Relaxed structures from a DFT study of HfI4 adsorbed on bare α-Al2O3(0001)

They can include metastable forms and reference structures, such as a clean host or a free molecule. Learned potentials proposed many of the starting structures, and made any amorphous part.

A slab (Al56HfI4O84), relaxed in r2SCAN+rVV10 with the first 35 atoms held:
145
Lattice="12.5758 0 0 -6.2879 10.891 0 0 0 28" pbc="T T F"
Al 0.001 0 5
Al 8.085 1.556 5
Al 3.594 3.112 5
Al -0.897 4.668 5
Al 7.187 6.224 5
Al 2.696 7.78 5
Al -1.796 9.335 5
O 11.002 0.59 5.137
O 1.299 1.069 5.137
O 3.871 1.453 5.137
O 6.511 2.146 5.137
O 9.383 2.625 5.137
O -0.621 3.009 5.137
O 2.019 3.702 5.137
O 4.892 4.181 5.137
O 7.464 4.565 5.137
O -2.472 5.258 5.137
O 0.401 5.737 5.137
O 2.972 6.121 5.137
O 5.612 6.814 5.137
O -4.091 7.293 5.137
O -1.519 7.677 5.137
O 1.121 8.369 5.137
O 3.994 8.848 5.137
O 6.565 9.233 5.137
O -3.37 9.925 5.137
O -0.498 10.404 5.137
O 2.074 10.789 5.137
Al 5.391 1.038 6.002
Al 0.899 2.594 6.002
Al 8.984 4.149 6.002
Al 4.492 5.705 6.002
Al 0.001 7.261 6.002
Al -4.49 8.817 6.002
Al 3.594 10.373 6.002
Al 2.687 0.521 6.275
Al 10.782 2.076 6.287
Al 6.293 3.639 6.285
Al 1.798 5.193 6.286
Al -2.698 6.735 6.281
Al 5.388 8.293 6.288
Al 0.908 9.848 6.282
O 4.286 0.052 7.286
O 6.793 0.562 7.294
O 9.606 0.931 7.279
O -0.204 1.62 7.282
O 2.318 2.114 7.296
O 5.093 2.478 7.278
O 7.856 3.149 7.302
O 10.378 3.672 7.278
O 0.617 4.048 7.285
O 3.368 4.739 7.271
O 5.892 5.222 7.272
O 8.688 5.588 7.273
O -1.116 6.297 7.279
O 1.393 6.802 7.276
O 4.203 7.161 7.277
O 6.974 7.847 7.278
O -3.097 8.331 7.268
O -0.289 8.741 7.295
O 2.483 9.401 7.28
O 5.002 9.894 7.281
O -4.771 10.27 7.282
Al -1.824 9.3 8.146
Al 8.121 1.534 8.198
Al 3.591 3.159 8.172
Al -0.905 4.678 8.173
Al 7.18 6.214 8.18
Al 2.701 7.783 8.187
Al 6.287 10.886 8.167
Al 5.396 1.044 8.479
Al 0.889 2.619 8.607
Al 8.97 4.148 8.599
Al 4.494 5.724 8.632
Al 0.022 7.268 8.6
Al -4.517 8.781 8.603
Al 3.612 10.364 8.601
O 4.696 4.065 9.435
O 2.954 6.343 9.448
O 5.814 6.721 9.438
O 8.309 7.173 9.449
O -3.175 9.809 9.438
O 8.393 0.11 9.474
O 11.202 0.482 9.474
O 1.133 0.966 9.459
O 3.918 1.607 9.522
O 9.185 2.518 9.487
O -0.629 3.233 9.452
O 2.216 3.553 9.505
O 7.461 4.758 9.48
O -2.306 5.155 9.473
O 0.218 5.648 9.469
O -1.503 7.923 9.459
O 1.297 8.285 9.489
O 3.829 8.758 9.483
O 6.604 9.47 9.505
O 6.592 1.982 9.562
O -0.7 10.434 9.61
Al 2.673 0.482 10.241
Al 10.818 2.082 10.475
Al 6.258 3.688 10.542
Al 1.824 5.203 10.509
Al -2.729 6.746 10.472
Al 5.399 8.269 10.504
Al 0.967 9.842 10.544
Al -0.892 4.685 10.74
Al 0.019 0.006 10.761
Al 8.145 1.551 10.818
Al 3.605 3.202 10.782
Al 7.146 6.221 10.765
Al 2.744 7.747 10.779
Al -1.795 9.291 10.753
Al 5.497 1.055 11.058
O 4.096 0.038 11.63
O 7.002 0.437 11.612
O 9.669 1.122 11.641
O -0.328 1.554 11.571
O 5.089 2.651 11.578
O 7.7 3.091 11.625
O -2.012 3.571 11.622
O 0.623 4.269 11.596
O 3.225 4.693 11.616
O 6.002 5.144 11.598
O 8.69 5.819 11.627
O -1.306 6.217 11.605
O 1.572 6.687 11.63
O 4.251 7.316 11.587
O 6.806 7.762 11.596
O -2.957 8.257 11.581
O -0.287 8.918 11.636
O 2.348 9.287 11.649
O 2.442 2.007 11.741
O 5.224 9.795 11.659
O -4.655 10.486 11.704
Al 8.986 4.167 11.817
Al 0.004 7.261 11.833
Al 3.641 10.353 11.86
Al -4.507 8.738 12.134
Al 0.813 2.686 12.157
Al 4.494 5.725 12.281
Hf 2.938 0.632 13.197
I 1.058 2.318 14.718
I -4.237 9.186 14.694
I 5.016 1.109 14.838
I 4.495 5.768 14.813

A slab (Al56HfI4O84), relaxed in r2SCAN+rVV10 with the first 35 atoms held:
145
Lattice="12.5758 0 0 -6.2879 10.891 0 0 0 28" pbc="T T F"
Al 0.001 0 5
Al 8.085 1.556 5
Al 3.594 3.112 5
Al -0.897 4.668 5
Al 7.187 6.224 5
Al 2.696 7.78 5
Al -1.796 9.335 5
O 11.002 0.59 5.137
O 1.299 1.069 5.137
O 3.871 1.453 5.137
O 6.511 2.146 5.137
O 9.383 2.625 5.137
O -0.621 3.009 5.137
O 2.019 3.702 5.137
O 4.892 4.181 5.137
O 7.464 4.565 5.137
O -2.472 5.258 5.137
O 0.401 5.737 5.137
O 2.972 6.121 5.137
O 5.612 6.814 5.137
O -4.091 7.293 5.137
O -1.519 7.677 5.137
O 1.121 8.369 5.137
O 3.994 8.848 5.137
O 6.565 9.233 5.137
O -3.37 9.925 5.137
O -0.498 10.404 5.137
O 2.074 10.789 5.137
Al 5.391 1.038 6.002
Al 0.899 2.594 6.002
Al 8.984 4.149 6.002
Al 4.492 5.705 6.002
Al 0.001 7.261 6.002
Al -4.49 8.817 6.002
Al 3.594 10.373 6.002
Al 2.691 0.511 6.286
Al 10.783 2.074 6.286
Al 6.292 3.622 6.275
Al 1.79 5.189 6.284
Al -2.687 6.747 6.281
Al 5.393 8.308 6.283
Al 0.895 9.855 6.286
O 4.277 0.073 7.277
O 6.787 0.571 7.28
O 9.593 0.942 7.281
O -0.217 1.616 7.282
O 2.295 2.106 7.276
O 5.098 2.508 7.297
O 7.868 3.178 7.28
O 10.388 3.667 7.285
O 0.618 4.044 7.278
O 3.388 4.722 7.287
O 5.896 5.24 7.287
O 8.713 5.592 7.262
O -1.096 6.282 7.272
O 1.429 6.782 7.302
O 4.199 7.155 7.294
O 6.944 7.825 7.29
O -3.097 8.332 7.271
O -0.283 8.707 7.275
O 2.474 9.409 7.279
O 4.982 9.899 7.275
O -4.792 10.262 7.277
Al 7.239 6.218 8.143
Al 8.091 1.556 8.164
Al 3.561 3.082 8.173
Al -0.886 4.671 8.177
Al 2.695 7.823 8.198
Al -1.804 9.328 8.172
Al 6.276 10.886 8.187
Al 4.487 5.71 8.483
Al 5.375 1.013 8.608
Al 0.884 2.58 8.598
Al 9.025 4.151 8.601
Al 0.003 7.257 8.598
Al -4.51 8.832 8.632
Al 3.59 10.387 8.603
O 7.471 4.794 9.429
O 8.26 7.168 9.426
O -3.184 9.828 9.429
O -0.684 10.288 9.447
O 8.354 0.127 9.473
O 11.157 0.497 9.488
O 1.112 0.97 9.479
O 3.899 1.699 9.505
O 6.685 2.058 9.461
O 9.161 2.542 9.506
O -0.619 3.218 9.472
O 2.2 3.577 9.465
O 4.735 4.134 9.524
O -2.274 5.163 9.452
O 0.234 5.634 9.482
O -1.513 7.871 9.466
O 1.309 8.25 9.485
O 3.789 8.766 9.479
O 6.523 9.444 9.457
O 3.066 6.271 9.56
O 5.675 6.615 9.622
Al 6.351 3.644 10.237
Al 2.675 0.469 10.504
Al 10.771 2.082 10.488
Al 1.776 5.165 10.523
Al -2.708 6.75 10.483
Al 0.857 9.883 10.471
Al 5.395 8.356 10.572
Al -1.85 9.317 10.748
Al 8.061 1.567 10.759
Al 3.561 3.077 10.771
Al -0.909 4.668 10.751
Al 7.236 6.296 10.764
Al 2.672 7.842 10.817
Al -6.268 10.879 10.779
Al 4.436 5.795 11.072
O 6.906 0.493 11.574
O -0.408 1.522 11.63
O -2.027 3.56 11.602
O 0.615 4.229 11.633
O 3.245 4.635 11.569
O 6.014 5.082 11.632
O 8.704 5.75 11.569
O -1.307 6.185 11.633
O 1.547 6.686 11.62
O 4.199 7.401 11.622
O 6.823 7.786 11.603
O -2.991 8.221 11.552
O -0.305 8.93 11.619
O 2.262 9.367 11.642
O -4.763 10.413 11.583
O -2.204 10.855 11.589
O 9.56 1.18 11.658
O 2.466 1.991 11.654
O 7.629 3.17 11.703
O 5.14 9.831 11.655
O 5.134 2.661 11.755
Al -0.028 7.273 11.82
Al 0.889 2.574 11.851
Al 3.572 10.416 11.851
Al 9.064 4.177 12.129
Al 5.359 0.904 12.168
Al -4.483 8.819 12.26
Hf 6.089 3.784 13.197
I 5.573 1.304 14.723
I 8.54 4.222 14.69
I 4.626 5.343 14.837
I -4.39 8.829 14.791

A slab (Al56HfI4O84), relaxed in r2SCAN+rVV10 with the first 35 atoms held:
145
Lattice="12.5758 0 0 -6.2879 10.891 0 0 0 28" pbc="T T F"
Al 0.001 0 5
Al 8.085 1.556 5
Al 3.594 3.112 5
Al -0.897 4.668 5
Al 7.187 6.224 5
Al 2.696 7.78 5
Al -1.796 9.335 5
O 11.002 0.59 5.137
O 1.299 1.069 5.137
O 3.871 1.453 5.137
O 6.511 2.146 5.137
O 9.383 2.625 5.137
O -0.621 3.009 5.137
O 2.019 3.702 5.137
O 4.892 4.181 5.137
O 7.464 4.565 5.137
O -2.472 5.258 5.137
O 0.401 5.737 5.137
O 2.972 6.121 5.137
O 5.612 6.814 5.137
O -4.091 7.293 5.137
O -1.519 7.677 5.137
O 1.121 8.369 5.137
O 3.994 8.848 5.137
O 6.565 9.233 5.137
O -3.37 9.925 5.137
O -0.498 10.404 5.137
O 2.074 10.789 5.137
Al 5.391 1.038 6.002
Al 0.899 2.594 6.002
Al 8.984 4.149 6.002
Al 4.492 5.705 6.002
Al 0.001 7.261 6.002
Al -4.49 8.817 6.002
Al 3.594 10.373 6.002
Al 2.689 0.523 6.281
Al 10.781 2.071 6.287
Al 6.289 3.634 6.286
Al 1.8 5.179 6.284
Al -2.704 6.739 6.283
Al 5.4 8.298 6.286
Al 0.905 9.861 6.275
O 4.276 0.082 7.263
O 6.789 0.557 7.28
O 9.588 0.925 7.28
O -0.211 1.625 7.275
O 2.295 2.133 7.272
O 5.107 2.495 7.285
O 7.864 3.169 7.281
O 10.378 3.661 7.279
O 0.6 4.07 7.302
O 3.377 4.737 7.279
O 5.897 5.227 7.282
O 8.7 5.588 7.276
O -1.108 6.282 7.294
O 1.405 6.796 7.287
O 4.217 7.158 7.277
O 6.985 7.833 7.277
O -3.06 8.324 7.29
O -0.298 8.709 7.288
O 2.468 9.384 7.296
O 4.987 9.89 7.277
O -4.767 10.266 7.271
Al -1.816 9.384 8.143
Al 8.083 1.562 8.164
Al 3.586 3.12 8.177
Al -0.935 4.646 8.198
Al 7.199 6.216 8.188
Al 2.739 7.766 8.173
Al -6.276 10.888 8.172
Al 0 7.254 8.483
Al 5.368 1.073 8.601
Al 0.902 2.597 8.597
Al 8.974 4.139 8.603
Al 4.512 5.699 8.598
Al -4.493 8.792 8.632
Al 3.623 10.372 8.608
O 11.197 0.487 9.447
O 6.556 9.443 9.429
O -3.149 9.793 9.426
O -0.698 10.296 9.429
O 8.351 0.092 9.461
O 1.128 0.978 9.466
O 3.854 1.673 9.453
O 6.694 1.995 9.506
O 9.19 2.504 9.474
O -0.611 3.232 9.485
O 2.192 3.61 9.482
O 4.711 4.079 9.473
O 7.467 4.747 9.488
O -2.298 5.122 9.479
O 2.991 6.34 9.466
O 5.792 6.702 9.48
O 8.323 7.151 9.457
O 1.241 8.257 9.524
O 3.768 8.751 9.505
O 0.225 5.743 9.56
O -1.377 7.83 9.622
Al 0.857 9.9 10.237
Al 2.697 0.503 10.483
Al 10.777 2.024 10.471
Al 6.288 3.62 10.489
Al 1.827 5.179 10.523
Al 5.444 8.306 10.504
Al -2.745 6.718 10.572
Al -6.244 10.854 10.748
Al 8.089 1.531 10.76
Al 3.6 3.102 10.751
Al -0.939 4.617 10.816
Al 7.189 6.247 10.779
Al 2.743 7.769 10.772
Al -1.882 9.343 10.763
Al -0.049 7.168 11.073
O 9.596 1.067 11.574
O -0.393 1.495 11.619
O 2.486 1.999 11.633
O 5.118 2.689 11.602
O 10.522 3.499 11.642
O 0.624 4.221 11.621
O 3.218 4.641 11.633
O 6.074 5.109 11.631
O -1.321 6.159 11.623
O 1.551 6.716 11.57
O 6.84 7.783 11.585
O -2.967 8.24 11.602
O -0.22 8.891 11.632
O 5.178 9.779 11.59
O -4.724 10.414 11.553
O -2.143 10.886 11.569
O 6.916 0.354 11.704
O 7.674 3.022 11.658
O 8.681 5.76 11.656
O 4.231 7.364 11.654
Al 0.904 2.563 11.819
Al 4.514 5.707 11.849
O 2.316 9.339 11.754
Al 8.958 4.109 11.85
Al 5.326 1.094 12.129
Al 3.725 10.412 12.168
Al -4.495 8.823 12.26
Hf 0.865 9.607 13.198
I 5.55 0.621 14.691
I 3.272 10.395 14.724
I 0.241 7.563 14.837
I -4.541 8.897 14.793

A slab (Al56HfI4O84), relaxed in r2SCAN+rVV10 with the first 35 atoms held:
145
Lattice="12.5758 0 0 -6.2879 10.891 0 0 0 28" pbc="T T F"
Al 0.001 0 5
Al 8.085 1.556 5
Al 3.594 3.112 5
Al -0.897 4.668 5
Al 7.187 6.224 5
Al 2.696 7.78 5
Al -1.796 9.335 5
O 11.002 0.59 5.137
O 1.299 1.069 5.137
O 3.871 1.453 5.137
O 6.511 2.146 5.137
O 9.383 2.625 5.137
O -0.621 3.009 5.137
O 2.019 3.702 5.137
O 4.892 4.181 5.137
O 7.464 4.565 5.137
O -2.472 5.258 5.137
O 0.401 5.737 5.137
O 2.972 6.121 5.137
O 5.612 6.814 5.137
O -4.091 7.293 5.137
O -1.519 7.677 5.137
O 1.121 8.369 5.137
O 3.994 8.848 5.137
O 6.565 9.233 5.137
O -3.37 9.925 5.137
O -0.498 10.404 5.137
O 2.074 10.789 5.137
Al 5.391 1.038 6.002
Al 0.899 2.594 6.002
Al 8.984 4.149 6.002
Al 4.492 5.705 6.002
Al 0.001 7.261 6.002
Al -4.49 8.817 6.002
Al 3.594 10.373 6.002
Al 2.695 0.52 6.282
Al 10.78 2.077 6.28
Al 6.29 3.632 6.286
Al 1.796 5.188 6.284
Al -2.695 6.742 6.284
Al 5.39 8.295 6.283
Al 0.902 9.854 6.282
O 4.275 0.068 7.289
O 6.789 0.557 7.28
O 9.597 0.933 7.269
O -0.212 1.62 7.279
O 2.299 2.118 7.285
O 5.097 2.487 7.288
O 7.871 3.176 7.272
O 10.382 3.68 7.271
O 0.617 4.051 7.28
O 3.374 4.733 7.285
O 5.891 5.226 7.285
O 8.692 5.602 7.276
O -1.113 6.292 7.281
O 1.401 6.787 7.282
O 4.205 7.154 7.283
O 6.97 7.845 7.285
O -3.088 8.345 7.287
O -0.282 8.719 7.282
O 2.485 9.392 7.28
O 4.998 9.886 7.275
O -4.776 10.265 7.284
Al 8.089 1.557 8.158
Al 3.586 3.124 8.168
Al -0.902 4.672 8.169
Al 7.186 6.222 8.177
Al 2.698 7.774 8.18
Al -1.784 9.337 8.163
Al 6.281 10.885 8.156
Al 5.405 1.049 8.605
Al 0.885 2.61 8.602
Al 8.982 4.159 8.581
Al 4.493 5.705 8.6
Al 0.002 7.263 8.589
Al -4.494 8.799 8.603
Al 3.597 10.363 8.58
O 8.38 0.103 9.448
O 11.186 0.465 9.442
O 1.129 0.952 9.45
O 6.705 2.046 9.449
O -0.631 3.246 9.435
O 3.851 1.662 9.488
O 9.209 2.537 9.459
O 2.196 3.562 9.505
O 4.703 4.066 9.476
O 7.473 4.765 9.483
O -2.307 5.161 9.476
O 0.218 5.648 9.477
O 2.976 6.327 9.479
O 5.79 6.703 9.477
O 8.3 7.181 9.458
O -1.512 7.903 9.471
O 1.293 8.265 9.482
O 3.823 8.75 9.487
O 6.604 9.458 9.51
O -3.185 9.836 9.477
O -0.712 10.326 9.505
Al 2.679 0.517 10.276
Al 10.796 2.085 10.423
Al 6.284 3.61 10.472
Al 1.79 5.176 10.488
Al -2.712 6.767 10.472
Al 5.408 8.294 10.492
Al 0.91 9.863 10.463
Al 0.013 0.004 10.739
Al 8.11 1.562 10.719
Al -0.903 4.686 10.744
Al -1.802 9.35 10.749
Al 3.596 3.107 10.759
Al 7.181 6.224 10.756
Al 2.707 7.772 10.765
O -0.367 1.561 11.469
O 7.012 0.445 11.56
O 9.632 1.143 11.586
O 5.108 2.622 11.599
O 7.69 3.069 11.62
O -2.012 3.566 11.614
O 0.608 4.261 11.622
O 3.196 4.626 11.608
O 6.056 5.101 11.62
O 8.701 5.817 11.633
O -1.304 6.221 11.611
O 1.569 6.679 11.628
O 4.225 7.346 11.637
O 6.799 7.756 11.61
O -2.953 8.279 11.579
O -0.293 8.948 11.628
O 2.314 9.306 11.62
O 5.199 9.799 11.637
O 4.064 0.089 11.736
O 2.374 1.994 11.748
Al 8.984 4.153 11.763
Al -0.002 7.284 11.785
Al 3.612 10.379 11.782
O -4.688 10.505 11.751
Al 4.489 5.688 11.862
Al 5.557 1.056 12.138
Al -4.504 8.752 12.131
Al 0.73 2.661 12.162
Hf 2.799 0.697 13.318
I 0.182 1.578 14.525
I 5.456 0.124 14.606
I 3.456 3.162 14.67
I -4.225 9.07 14.722
